Relaxed surfaces of TeGe53 (F-43m)

Miller indices refer to the conventional cell with roughly a = 17.1 Å. A slab's termination, or an adsorbate's site, needn't be the most stable one. Unless it was free, the lattice is the bulk crystal's, which may come from another functional.

A (111) slab (106 Ge and 2 Te atoms), relaxed in r2SCAN with the first 36 atoms held:
108
Lattice="12.1226 0 0 -6.0613 10.4985 0 0 0 31.5991" pbc="T T F"
Ge 2.227 1.286 13.644
Ge 9.895 1.286 13.644
Ge 6.061 7.927 13.644
Ge 6.061 1.177 13.721
Ge 0 4.676 13.714
Ge 4.05 4.661 13.721
Ge 8.072 4.661 13.721
Ge -2.012 8.16 13.714
Ge 2.012 8.16 13.714
Te 0 0 14.554
Ge -2.02 3.548 14.571
Ge 2.02 3.548 14.571
Ge 6.061 3.5 14.561
Ge -3.999 6.975 14.571
Ge 0 6.999 14.559
Ge 3.999 6.975 14.571
Ge -1.979 10.474 14.571
Ge 1.979 10.474 14.571
Ge 4.05 0.012 17.038
Ge 8.073 0.012 17.038
Ge 2.036 3.501 17.038
Ge 6.061 3.5 17.029
Ge 10.087 3.501 17.038
Ge 0 6.999 17.028
Ge 4.047 6.985 17.038
Ge 8.076 6.985 17.038
Ge 0 0 17.281
Ge 4.048 2.337 17.859
Ge 8.074 2.337 17.859
Ge 0 2.382 17.87
Ge -2.016 5.835 17.851
Ge 2.016 5.835 17.851
Ge 6.061 5.824 17.859
Ge -3.999 9.308 17.87
Ge 0 9.327 17.851
Ge 3.999 9.308 17.87
Ge 0 0 6.675
Ge 6.061 3.5 6.697
Ge 0 6.999 6.69
Ge 4.045 -0.001 7.51
Ge 8.078 -0.001 7.51
Ge -2.021 3.503 7.51
Ge 2.021 3.503 7.51
Ge -4.038 6.996 7.51
Ge 4.038 6.996 7.51
Ge 0 2.19 7.912
Ge 4.164 2.404 7.922
Ge 7.959 2.404 7.922
Ge 6.061 5.691 7.922
Ge -1.895 5.905 7.932
Ge 1.895 5.905 7.932
Ge 0 9.187 7.932
Ge -4.165 9.404 7.912
Ge 4.165 9.404 7.912
Ge 4.057 2.342 10.426
Ge 8.066 2.342 10.426
Ge 0 2.355 10.412
Ge -2.021 5.832 10.43
Ge 2.021 5.832 10.43
Ge 6.061 5.814 10.426
Ge -4.022 9.321 10.412
Ge 0 9.333 10.43
Ge 4.022 9.321 10.412
Ge 2.026 1.17 11.189
Ge 10.096 1.17 11.189
Ge 0 4.669 11.247
Ge -2.018 8.164 11.247
Ge 2.018 8.164 11.247
Ge 6.061 8.159 11.189
Ge 6.061 1.154 11.253
Ge 4.03 4.672 11.253
Ge 8.092 4.672 11.253
Ge 0 2.342 20.34
Ge 4.045 2.336 20.328
Ge 8.077 2.336 20.328
Ge -2.017 5.834 20.326
Ge 2.017 5.834 20.326
Ge 6.061 5.827 20.328
Ge -4.033 9.328 20.34
Ge 0 9.329 20.326
Ge 4.033 9.328 20.34
Ge 2.017 1.164 21.147
Ge 10.106 1.164 21.147
Ge 0 4.674 21.147
Ge -2.014 8.162 21.147
Ge 2.014 8.162 21.147
Ge 6.061 8.17 21.147
Ge 6.061 1.17 21.153
Ge 4.044 4.664 21.153
Ge 8.079 4.664 21.153
Ge 2.126 1.227 23.647
Ge 9.997 1.227 23.647
Ge 0 4.466 23.612
Ge 6.061 8.044 23.647
Ge -2.193 8.265 23.612
Ge 2.193 8.265 23.612
Ge 6.061 1.049 23.653
Ge 3.94 4.725 23.653
Ge 8.183 4.725 23.653
Ge 0 0 23.832
Ge 6.061 3.5 23.85
Te 0 6.999 24.575
Ge 4.038 0.006 24.708
Ge 8.085 0.006 24.708
Ge 2.024 3.494 24.708
Ge 10.099 3.494 24.708
Ge 4.047 6.999 24.708
Ge 8.075 6.999 24.708

A (111) slab (106 Ge and 2 Te atoms), relaxed in r2SCAN with the first 45 atoms held:
108
Lattice="12.1226 0 0 -6.0613 10.4985 0 0 0 31.6634" pbc="T T F"
Ge 4.048 2.337 11.345
Ge 8.074 2.337 11.345
Ge -2.016 5.835 11.337
Ge 2.016 5.835 11.337
Ge 6.061 5.824 11.345
Ge 0 9.327 11.337
Ge 0 2.382 11.355
Ge -3.999 9.308 11.355
Ge 3.999 9.308 11.355
Ge 0 2.322 13.821
Ge 4.042 2.334 13.813
Ge 8.081 2.334 13.813
Ge -2.036 5.824 13.808
Ge 2.036 5.824 13.808
Ge 6.061 5.831 13.813
Ge -4.05 9.337 13.821
Ge 0 9.349 13.808
Ge 4.05 9.337 13.821
Ge 2.027 1.17 14.635
Ge 6.061 1.175 14.632
Ge 10.096 1.17 14.635
Ge 0 4.667 14.586
Ge 4.048 4.662 14.632
Ge 8.074 4.662 14.632
Ge -2.02 8.165 14.586
Ge 2.02 8.165 14.586
Ge 6.061 8.158 14.635
Ge 0 4.427 17.028
Ge -2.227 8.285 17.028
Ge 2.227 8.285 17.028
Ge 2.011 1.161 17.105
Ge 6.061 1.177 17.098
Ge 10.112 1.161 17.105
Ge 4.05 4.661 17.098
Ge 8.073 4.661 17.098
Ge 6.061 8.176 17.105
Ge 0 0 17.945
Ge 6.061 3.5 17.943
Te 0 6.999 17.937
Ge 4.041 0.049 17.955
Ge 8.081 0.049 17.955
Ge 2.063 3.476 17.955
Ge 10.06 3.476 17.955
Ge 4.083 6.974 17.955
Ge 8.04 6.974 17.955
Ge 2.15 1.242 6.801
Ge 9.972 1.242 6.801
Ge 6.061 8.015 6.801
Ge 0 4.729 7.001
Ge -1.966 8.134 7.001
Ge 1.966 8.134 7.001
Ge 6.061 1.054 7.834
Ge 3.944 4.722 7.834
Ge 8.179 4.722 7.834
Te 0 0 7.993
Ge -1.882 3.441 8.008
Ge 1.882 3.441 8.008
Ge 0 6.999 8.013
Ge -4.023 7.148 8.008
Ge 4.023 7.148 8.008
Ge -2.14 10.408 8.008
Ge 2.14 10.408 8.008
Ge 6.061 3.5 8.074
Ge 4.07 0.015 10.512
Ge 8.053 0.015 10.512
Ge 2.048 3.517 10.512
Ge 10.075 3.517 10.512
Ge 0 6.999 10.483
Ge 4.04 6.967 10.512
Ge 8.083 6.967 10.512
Ge 6.061 3.5 10.584
Ge 0 0 10.683
Ge 0 0 20.41
Ge -2.02 3.524 20.427
Ge 2.02 3.524 20.427
Ge 6.061 3.5 20.422
Ge -4.02 6.987 20.427
Ge 4.02 6.987 20.427
Ge -1.999 10.486 20.427
Ge 1.999 10.486 20.427
Ge 0 6.999 20.741
Ge 0 2.334 21.207
Ge 4.028 2.325 21.211
Ge 8.095 2.325 21.211
Ge 6.061 5.848 21.211
Ge -4.04 9.332 21.207
Ge 4.04 9.332 21.207
Ge -2.067 5.806 21.378
Ge 2.067 5.806 21.378
Ge 0 9.386 21.378
Ge 4.112 2.374 23.723
Ge 8.01 2.374 23.723
Ge 0 2.53 23.717
Ge 6.061 5.75 23.723
Ge -3.871 9.234 23.717
Ge 3.871 9.234 23.717
Ge 2.01 1.161 23.943
Ge 10.112 1.161 23.943
Ge -1.898 5.903 23.865
Ge 1.898 5.903 23.865
Ge 6.061 8.177 23.943
Ge 0 9.19 23.865
Ge 6.061 1.082 24.514
Ge 3.968 4.708 24.514
Ge 8.155 4.708 24.514
Ge 0 4.701 24.974
Ge -1.99 8.148 24.974
Ge 1.99 8.148 24.974

A (110) slab (106 Ge and 2 Te atoms), relaxed in r2SCAN with the first 36 atoms held:
108
Lattice="12.1226 0 0 0 17.144 0 0 0 24.4041" pbc="T T F"
Te 0 0 11.213
Ge 6.061 1.442 11.213
Ge 2.227 1.575 11.213
Ge 9.895 1.575 11.213
Ge 0 5.725 11.213
Ge 4.034 5.719 11.213
Ge 8.088 5.719 11.213
Ge 2.02 7.144 11.213
Ge 6.061 7.13 11.213
Ge 10.103 7.144 11.213
Ge 0 11.419 11.213
Ge 4.046 11.433 11.213
Ge 8.077 11.433 11.213
Ge 2.014 12.841 11.213
Ge 10.108 12.841 11.213
Ge 6.061 12.858 11.213
Ge 4.083 17.114 11.213
Ge 8.04 17.114 11.213
Ge 6.061 2.853 13.24
Ge 0 4.303 13.227
Ge 4.05 4.286 13.224
Ge 8.072 4.286 13.224
Ge 2.013 8.572 13.226
Ge 6.061 8.602 13.191
Ge 10.11 8.572 13.226
Ge 0 10 13.232
Ge 4.026 9.996 13.224
Ge 8.097 9.996 13.224
Ge 2.063 14.257 13.233
Ge 6.061 14.283 13.229
Ge 10.06 14.257 13.233
Ge 4.05 15.72 13.248
Ge 8.073 15.72 13.248
Ge 2.02 2.887 13.275
Ge 10.103 2.887 13.275
Ge 0 15.569 13.44
Ge 0 5.514 6.933
Ge 4.042 5.508 6.922
Ge 8.081 5.508 6.922
Ge 2.03 13.104 6.868
Ge 6.061 13.147 6.917
Ge 10.092 13.104 6.868
Ge 4.057 16.892 6.89
Ge 8.066 16.892 6.89
Ge 0 16.996 6.9
Ge 2.061 0.928 7.716
Ge 10.061 0.928 7.716
Ge 6.061 0.95 7.691
Ge 2.024 6.695 7.704
Ge 6.061 6.697 7.688
Ge 10.098 6.695 7.704
Ge 0 11.923 7.668
Ge 4.046 11.924 7.673
Ge 8.076 11.924 7.673
Ge 0 15.528 8.894
Ge 2.025 2.908 9.134
Ge 10.097 2.908 9.134
Ge 6.061 2.872 9.185
Ge 0 4.333 9.165
Ge 4.057 4.329 9.159
Ge 8.066 4.329 9.159
Ge 2.023 8.612 9.191
Ge 6.061 8.601 9.191
Ge 10.099 8.612 9.191
Ge 0 10.006 9.172
Ge 4.045 10.008 9.182
Ge 8.078 10.008 9.182
Ge 2.096 14.205 9.157
Ge 10.027 14.205 9.157
Ge 6.061 14.269 9.181
Ge 4.051 15.749 9.152
Ge 8.072 15.749 9.152
Ge 6.061 7.105 15.13
Ge 0 11.448 15.228
Ge 0 0.019 15.332
Ge 4.048 0.005 15.272
Ge 8.075 0.005 15.272
Ge 2.034 1.441 15.295
Ge 6.061 1.448 15.284
Ge 10.089 1.441 15.295
Ge 4.033 5.73 15.255
Ge 8.09 5.73 15.255
Ge 0 5.753 15.271
Ge 2.025 7.153 15.271
Ge 10.098 7.153 15.271
Ge 4.033 11.395 15.251
Ge 8.09 11.395 15.251
Ge 2.04 12.868 15.269
Ge 6.061 12.856 15.264
Ge 10.083 12.868 15.269
Ge 0 3.826 16.749
Ge 4.043 15.21 16.745
Ge 8.08 15.21 16.745
Ge 4.05 3.824 16.761
Ge 8.073 3.824 16.761
Ge 2.017 9.091 16.755
Ge 10.105 9.091 16.755
Ge 0 15.214 16.806
Te 6.061 8.487 17.365
Ge 2.023 2.642 17.519
Ge 6.061 2.627 17.531
Ge 10.1 2.642 17.519
Ge 0 10.315 17.478
Ge 4.008 10.309 17.542
Ge 8.115 10.309 17.542
Ge 2.034 14.007 17.535
Ge 6.061 14.016 17.514
Ge 10.088 14.007 17.535

A (311) slab (106 Ge and 2 Te atoms), relaxed in r2SCAN with the first 45 atoms held:
108
Lattice="12.1226 0 0 -6.0613 20.1031 0 0 0 26.3067" pbc="T T F"
Ge 4.041 8.503 11.821
Ge 8.081 8.503 11.821
Ge 2.013 1.834 11.869
Ge 10.11 1.834 11.869
Ge 6.061 1.878 11.856
Ge 0 8.521 11.867
Ge -2.063 15.217 11.893
Ge 2.063 15.217 11.893
Ge 6.061 15.232 11.871
Ge 0 6.091 12.297
Ge 4.026 6.082 12.297
Ge 8.097 6.082 12.297
Ge -2.011 12.784 12.293
Ge 2.011 12.784 12.293
Ge 6.061 12.795 12.279
Ge -4.05 19.509 12.299
Ge 4.05 19.509 12.299
Ge 0 19.619 12.517
Ge 6.061 5.458 13.544
Ge 2.013 5.476 13.586
Ge 10.11 5.476 13.586
Ge 0 12.188 13.596
Ge 4.041 12.235 13.58
Ge 8.081 12.235 13.58
Ge -2.063 18.872 13.616
Ge 2.063 18.872 13.616
Ge 6.061 18.879 13.59
Ge 3.834 9.809 13.887
Ge 8.288 9.809 13.887
Ge 2.02 3.046 14.019
Ge 6.061 3.04 14.032
Ge 10.103 3.046 14.019
Ge 0 9.753 14.008
Ge -2.014 16.441 14.035
Ge 2.014 16.441 14.035
Ge 6.061 16.448 14.02
Ge 0 2.441 15.303
Ge 4.034 2.439 15.308
Ge 8.088 2.439 15.308
Ge -1.979 9.125 15.339
Ge 1.979 9.125 15.339
Te 6.061 9.138 15.312
Ge -4.046 15.84 15.309
Ge 0 15.834 15.321
Ge 4.046 15.84 15.309
Ge 0 9.38 8.226
Ge 3.971 9.375 8.252
Ge 8.152 9.375 8.252
Ge -1.991 7.944 8.44
Ge 1.991 7.944 8.44
Ge 6.061 8.04 8.399
Ge 2.023 5.403 8.469
Ge 10.1 5.403 8.469
Ge 4.036 11.841 8.602
Ge 8.086 11.841 8.602
Ge 0 11.851 8.579
Ge 6.061 5.745 9.308
Ge 0 5.082 9.955
Ge 3.888 4.881 10.087
Ge 8.235 4.881 10.087
Ge -2.01 11.586 10.097
Ge 2.01 11.586 10.097
Ge 6.061 11.583 10.092
Ge -4.705 18.491 10.067
Te 0 18.477 10.11
Ge 4.705 18.491 10.067
Ge 4.033 2.415 10.516
Ge 8.09 2.415 10.516
Ge -2.022 9.196 10.674
Ge 2.022 9.196 10.674
Ge 6.061 9.193 10.675
Ge 0 2.817 10.918
Ge 0 16.111 10.997
Ge -4.088 16.373 11.031
Ge 4.088 16.373 11.031
Ge -2.062 20.075 15.743
Ge 2.062 20.075 15.743
Ge 6.061 6.51 15.789
Ge 2.134 6.697 15.767
Ge 9.989 6.697 15.767
Ge -3.905 13.397 15.789
Ge 0 13.424 15.805
Ge 3.905 13.397 15.789
Ge 6.061 20.079 15.848
Ge 0 5.856 16.7
Ge 6.061 13.876 16.863
Ge 0 19.511 16.969
Ge -3.984 19.522 17.198
Ge 3.984 19.522 17.198
Ge 4.064 6.413 17.321
Ge 8.059 6.413 17.321
Ge 4.025 3.941 17.368
Ge 8.097 3.941 17.368
Ge -1.966 13.185 17.405
Ge 1.966 13.185 17.405
Ge -4.143 17.002 17.519
Ge 0 17.047 17.533
Ge 4.143 17.002 17.519
Ge 0 3.504 17.572
Ge -2.058 15.704 17.749
Ge 2.058 15.704 17.749
Ge 6.061 2.773 18.046
Ge 2.237 2.576 18.305
Ge 9.886 2.576 18.305
Ge 6.061 15.745 18.588
Ge 6.061 0.627 19.134
Ge 3.05 0.495 19.324
Ge 9.073 0.495 19.324

A (100) slab (106 Ge and 2 Te atoms), relaxed in r2SCAN with the first 54 atoms held:
108
Lattice="12.1226 0 0 0 12.1226 0 0 0 30.0099" pbc="T T F"
Ge 6.061 0 11.446
Ge 6.061 4.047 11.429
Ge 2.011 4.05 11.446
Ge 10.112 4.05 11.446
Ge 2.011 8.072 11.446
Ge 6.061 8.076 11.429
Ge 10.112 8.072 11.446
Ge 2.014 0 11.463
Ge 10.108 0 11.463
Ge 4.041 3.999 12.845
Ge 8.081 3.999 12.845
Ge 4.041 8.124 12.845
Ge 8.081 8.124 12.845
Ge 0 0 12.885
Ge 4.046 0 12.872
Ge 8.077 0 12.872
Ge 0 4.034 12.879
Ge 0 8.088 12.879
Ge 3.834 6.061 14.157
Ge 8.288 6.061 14.157
Ge 0 2.02 14.304
Ge 4.026 2.012 14.308
Ge 8.097 2.012 14.308
Ge 0 6.061 14.29
Ge 0 10.103 14.304
Ge 4.026 10.111 14.308
Ge 8.097 10.111 14.308
Ge 2.013 2.013 15.732
Ge 6.061 1.979 15.702
Ge 10.11 2.013 15.732
Te 6.061 6.061 15.732
Ge 2.013 10.11 15.732
Ge 6.061 10.144 15.702
Ge 10.11 10.11 15.732
Ge 1.979 6.061 15.762
Ge 10.144 6.061 15.762
Ge 2.02 0 17.16
Ge 6.061 0 17.174
Ge 10.103 0 17.16
Ge 2.012 4.026 17.156
Ge 10.111 4.026 17.156
Ge 2.012 8.097 17.156
Ge 10.111 8.097 17.156
Ge 6.061 3.834 17.307
Ge 6.061 8.288 17.307
Ge 0 0 18.579
Ge 4.034 0 18.585
Ge 8.088 0 18.585
Ge 0 4.046 18.593
Ge 3.999 4.041 18.619
Ge 8.124 4.041 18.619
Ge 0 8.077 18.593
Ge 3.999 8.081 18.619
Ge 8.124 8.081 18.619
Ge 0 4.079 7.013
Ge 0 8.043 7.013
Te 0 0 7.081
Ge 4.693 4.097 7.135
Ge 7.43 4.097 7.135
Ge 4.693 8.026 7.135
Ge 7.43 8.026 7.135
Ge 4.835 0 7.815
Ge 7.288 0 7.815
Ge 0 2.14 8.612
Ge 4.057 2.18 8.591
Ge 8.065 2.18 8.591
Ge 0 6.061 8.571
Ge 4.095 6.061 8.578
Ge 8.028 6.061 8.578
Ge 4.057 9.943 8.591
Ge 8.065 9.943 8.591
Ge 0 9.983 8.612
Ge 2.03 2.023 10.025
Ge 10.092 2.023 10.025
Ge 2.055 6.061 9.993
Ge 6.061 6.061 10.046
Ge 10.068 6.061 9.993
Ge 2.03 10.1 10.025
Ge 10.092 10.1 10.025
Ge 6.061 2.006 10.061
Ge 6.061 10.116 10.061
Ge 4.105 2.006 20.011
Ge 8.017 2.006 20.011
Ge 4.114 6.061 20.019
Ge 8.009 6.061 20.019
Ge 4.105 10.117 20.011
Ge 8.017 10.117 20.011
Ge 0 2.017 20.062
Ge 0 6.061 20.071
Ge 0 10.106 20.062
Ge 2.069 2.022 21.518
Ge 6.061 2.029 21.498
Ge 10.054 2.022 21.518
Ge 2.075 6.061 21.517
Ge 6.061 6.061 21.511
Ge 10.048 6.061 21.517
Ge 2.069 10.101 21.518
Ge 6.061 10.094 21.498
Ge 10.054 10.101 21.518
Ge 3.225 0 22.423
Ge 8.897 0 22.423
Ge 3.219 4.038 22.436
Ge 8.904 4.038 22.436
Ge 3.219 8.085 22.436
Ge 8.904 8.085 22.436
Ge 6.061 0 23.032
Ge 6.061 4.039 23.048
Ge 6.061 8.084 23.048
